Relaxed surfaces of Ir3Pd13Sb16 (P-3m1)

Miller indices refer to the conventional cell with roughly a = 8.2 Å, c = 11.2 Å. A slab's termination, or an adsorbate's site, needn't be the most stable one. Unless it was free, the lattice is the bulk crystal's, which may come from another functional.

A (10-10) slab (Ir3Pd13Sb16), relaxed in RPBE with the first 8 atoms held:
32
Lattice="8.3283 0 0 0 11.4195 0 0 0 20.3637" pbc="T T F"
Sb 4.164 1.347 9.54
Sb 0 1.313 9.578
Sb 0 7.131 9.578
Sb 4.164 7.133 9.592
Sb 2.094 4.287 10.787
Sb 6.234 4.287 10.787
Sb 2.049 10.073 10.761
Sb 6.28 10.073 10.761
Sb 4.164 4.192 7.32
Sb 0 4.295 7.322
Sb 4.164 10.142 7.303
Sb 0 10.16 7.291
Pd 2.059 2.79 8.458
Pd 6.27 2.79 8.458
Pd 2.099 5.662 8.467
Pd 6.229 5.662 8.467
Pd 2.072 8.551 8.468
Pd 6.256 8.551 8.468
Ir 2.089 11.363 8.478
Ir 6.239 11.363 8.478
Pd 4.164 0.012 11.948
Ir 0 0.063 11.881
Pd 4.164 2.798 11.862
Pd 0 2.886 11.889
Pd 4.164 5.731 11.908
Pd 0 5.758 11.903
Pd 0 8.625 11.905
Pd 4.164 8.609 11.854
Sb 2.093 7.156 13.032
Sb 6.235 7.156 13.032
Sb 2.013 1.375 13.062
Sb 6.315 1.375 13.062

A (10-10) slab (Ir3Pd13Sb16), relaxed in RPBE with the first 16 atoms held:
32
Lattice="8.3283 0 0 0 11.4195 0 0 0 20.3637" pbc="T T F"
Sb 0 10.16 6.041
Sb 4.164 4.192 6.07
Sb 0 4.295 6.072
Sb 4.164 10.142 6.053
Pd 2.059 2.79 7.208
Pd 6.27 2.79 7.208
Pd 2.099 5.662 7.217
Pd 6.229 5.662 7.217
Pd 2.072 8.551 7.218
Pd 6.256 8.551 7.218
Ir 2.089 11.363 7.228
Ir 6.239 11.363 7.228
Sb 0 1.313 8.328
Sb 4.164 1.347 8.29
Sb 0 7.131 8.328
Sb 4.164 7.133 8.342
Sb 2.074 10.072 9.598
Sb 6.254 10.072 9.598
Sb 2.096 4.278 9.675
Sb 6.232 4.278 9.675
Ir 0 0.064 10.642
Pd 4.164 8.6 10.635
Pd 4.164 0.018 10.735
Pd 4.164 2.783 10.661
Pd 0 2.874 10.693
Pd 4.164 5.743 10.698
Pd 0 5.768 10.684
Pd 0 8.627 10.671
Sb 2.086 7.163 11.815
Sb 6.242 7.163 11.815
Sb 2.006 1.363 11.855
Sb 6.322 1.363 11.855

A (10-10) slab with H added as an adsorbate (HIr3Pd13Sb16), relaxed in RPBE with the first 16 atoms held:
33
Lattice="8.3283 0 0 0 11.4195 0 0 0 20.3637" pbc="T T F"
Sb 2.013 1.375 6.052
Sb 6.315 1.375 6.052
Sb 2.093 7.156 6.082
Sb 6.235 7.156 6.082
Pd 4.164 0.012 7.166
Ir 0 0.063 7.233
Pd 0 2.886 7.224
Pd 4.164 5.731 7.206
Pd 0 5.758 7.211
Pd 0 8.625 7.209
Pd 4.164 2.798 7.252
Pd 4.164 8.609 7.259
Sb 2.094 4.287 8.326
Sb 6.234 4.287 8.326
Sb 2.049 10.073 8.353
Sb 6.28 10.073 8.353
Sb 0.009 1.306 9.6
Sb 4.156 1.366 9.657
Sb 8.317 7.138 9.691
Sb 4.177 7.153 9.689
Pd 2.05 2.808 10.698
Pd 6.275 2.822 10.708
Pd 2.1 5.677 10.666
Pd 6.23 5.665 10.699
Pd 2.071 8.576 10.703
Pd 6.258 8.611 10.705
Ir 2.094 11.356 10.666
Ir 6.252 11.39 10.805
Sb 4.134 4.25 11.838
Sb 0.026 4.357 11.85
H 6.282 1.181 11.939
Sb 0.037 10.164 11.927
Sb 4.14 10.156 11.911

A (10-10) slab with H added as an adsorbate (HIr3Pd13Sb16), relaxed in RPBE with the first 16 atoms held:
33
Lattice="8.3283 0 0 0 11.4195 0 0 0 20.3637" pbc="T T F"
Sb 0 10.16 6.041
Sb 4.164 4.192 6.07
Sb 0 4.295 6.072
Sb 4.164 10.142 6.053
Pd 2.059 2.79 7.208
Pd 6.27 2.79 7.208
Pd 2.099 5.662 7.217
Pd 6.229 5.662 7.217
Pd 2.072 8.551 7.218
Pd 6.256 8.551 7.218
Ir 2.089 11.363 7.228
Ir 6.239 11.363 7.228
Sb 0 1.313 8.328
Sb 4.164 1.347 8.29
Sb 0 7.131 8.328
Sb 4.164 7.133 8.342
Sb 2.079 10.109 9.591
Sb 6.249 10.109 9.591
Sb 2.083 4.271 9.682
Sb 6.246 4.271 9.682
Pd 4.164 8.597 10.635
Pd 4.164 0.035 10.747
Pd 0 2.832 10.686
Pd 4.164 2.789 10.661
Pd 4.164 5.722 10.678
Pd 0 5.752 10.707
Pd 0 8.6 10.674
Ir 0 0.041 10.804
Sb 2.115 7.119 11.819
Sb 6.214 7.119 11.819
Sb 2.036 1.382 11.922
Sb 6.293 1.382 11.922
H 0 10.23 11.915

A (10-10) slab with S added as an adsorbate (Ir3Pd13SSb16), relaxed in RPBE with the first 16 atoms held:
33
Lattice="8.3283 0 0 0 11.4195 0 0 0 20.3637" pbc="T T F"
Sb 2.013 1.375 6.052
Sb 6.315 1.375 6.052
Sb 2.093 7.156 6.082
Sb 6.235 7.156 6.082
Pd 4.164 0.012 7.166
Ir 0 0.063 7.233
Pd 0 2.886 7.224
Pd 4.164 5.731 7.206
Pd 0 5.758 7.211
Pd 0 8.625 7.209
Pd 4.164 2.798 7.252
Pd 4.164 8.609 7.259
Sb 2.094 4.287 8.326
Sb 6.234 4.287 8.326
Sb 2.049 10.073 8.353
Sb 6.28 10.073 8.353
Sb 0.025 1.201 9.62
Sb 4.127 1.35 9.619
Sb 8.287 7.049 9.711
Sb 4.199 7.215 9.679
Pd 6.501 2.905 10.606
Pd 2.065 2.82 10.748
Pd 2.207 5.65 10.653
Pd 2.004 8.519 10.665
Pd 6.293 8.648 10.677
Ir 2.11 11.312 10.68
Pd 6.144 5.681 10.764
Ir 6.118 0.044 10.977
Sb 0.093 4.478 11.865
Sb 4.083 9.973 11.935
Sb 0.016 10.151 11.92
Sb 4.251 3.915 11.977
S 5.903 1.694 12.576

A (10-10) slab with S added as an adsorbate (Ir3Pd13SSb16), relaxed in RPBE with the first 16 atoms held:
33
Lattice="8.3283 0 0 0 11.4195 0 0 0 20.3637" pbc="T T F"
Sb 0 10.16 6.041
Sb 4.164 4.192 6.07
Sb 0 4.295 6.072
Sb 4.164 10.142 6.053
Pd 2.059 2.79 7.208
Pd 6.27 2.79 7.208
Pd 2.099 5.662 7.217
Pd 6.229 5.662 7.217
Pd 2.072 8.551 7.218
Pd 6.256 8.551 7.218
Ir 2.089 11.363 7.228
Ir 6.239 11.363 7.228
Sb 0 1.313 8.328
Sb 4.164 1.347 8.29
Sb 0 7.131 8.328
Sb 4.164 7.133 8.342
Sb 2.058 4.192 9.65
Sb 2.08 10.103 9.563
Sb 6.235 10.199 9.613
Sb 6.257 4.382 9.712
Pd 4.222 2.836 10.629
Pd 8.269 2.792 10.619
Pd 8.119 8.503 10.607
Pd 4.023 5.748 10.659
Pd 4.176 8.577 10.675
Pd 4.133 0.068 10.754
Pd 0.104 5.721 10.762
Ir 0.13 11.382 11.007
Sb 6.152 6.954 11.832
Sb 6.303 1.363 11.925
Sb 2.059 1.571 11.925
Sb 2.027 7.424 11.954
S 0.362 9.728 12.574

A (10-10) slab with S added as an adsorbate (Ir3Pd13SSb16), relaxed in RPBE with the first 16 atoms held:
33
Lattice="8.3283 0 0 0 11.4195 0 0 0 20.3637" pbc="T T F"
Sb 2.013 1.375 6.052
Sb 6.315 1.375 6.052
Sb 2.093 7.156 6.082
Sb 6.235 7.156 6.082
Pd 4.164 0.012 7.166
Ir 0 0.063 7.233
Pd 0 2.886 7.224
Pd 4.164 5.731 7.206
Pd 0 5.758 7.211
Pd 0 8.625 7.209
Pd 4.164 2.798 7.252
Pd 4.164 8.609 7.259
Sb 2.094 4.287 8.326
Sb 6.234 4.287 8.326
Sb 2.049 10.073 8.353
Sb 6.28 10.073 8.353
Sb 0.028 1.298 9.563
Sb 4.155 1.432 9.679
Sb 8.325 7.118 9.695
Sb 4.233 7.171 9.695
Pd 2.087 8.569 10.648
Pd 2.047 2.858 10.724
Pd 2.148 5.692 10.65
Pd 6.246 5.658 10.691
Pd 6.308 8.602 10.734
Ir 2.108 11.368 10.658
Ir 6.153 11.359 10.747
Pd 6.407 2.82 10.829
Sb 4.17 4.246 11.852
Sb 0.056 4.43 11.92
Sb 4.094 10.047 11.855
Sb 0.055 10.493 12.121
S 6.772 1.199 12.635

A (10-10) slab (Ir3Pd13Sb16), relaxed in RPBE with the first 16 atoms held:
32
Lattice="8.3283 0 0 0 11.4195 0 0 0 20.3637" pbc="T T F"
Sb 2.013 1.375 6.052
Sb 6.315 1.375 6.052
Sb 2.093 7.156 6.082
Sb 6.235 7.156 6.082
Pd 4.164 0.012 7.166
Ir 0 0.063 7.233
Pd 0 2.886 7.224
Pd 4.164 5.731 7.206
Pd 0 5.758 7.211
Pd 0 8.625 7.209
Pd 4.164 2.798 7.252
Pd 4.164 8.609 7.259
Sb 2.094 4.287 8.326
Sb 6.234 4.287 8.326
Sb 2.049 10.073 8.353
Sb 6.28 10.073 8.353
Sb 0.001 1.325 9.611
Sb 4.164 1.431 9.693
Sb 0.003 7.111 9.689
Sb 4.164 7.134 9.69
Ir 2.101 11.363 10.648
Ir 6.225 11.363 10.647
Pd 2.033 2.806 10.695
Pd 6.299 2.806 10.695
Pd 2.104 5.654 10.696
Pd 6.228 5.655 10.697
Pd 2.064 8.573 10.705
Pd 6.268 8.572 10.701
Sb 4.167 4.197 11.853
Sb 0.003 4.326 11.876
Sb 4.163 10.157 11.862
Sb 8.327 10.2 11.86
